Relaxed crystal structures

Zr6TiN8 (Fm-3m), relaxed in r2SCAN:
{"group": "Fm-3m", "cell": {"a": 9.035}, "sites": [["Ti", "4a", 0, 0, 0], ["Zr", "24d", 0, 0.25, 0.25], ["N", "8c", 0.25, 0.25, 0.25], ["N", "24e", 0.2335, 0, 0]]}
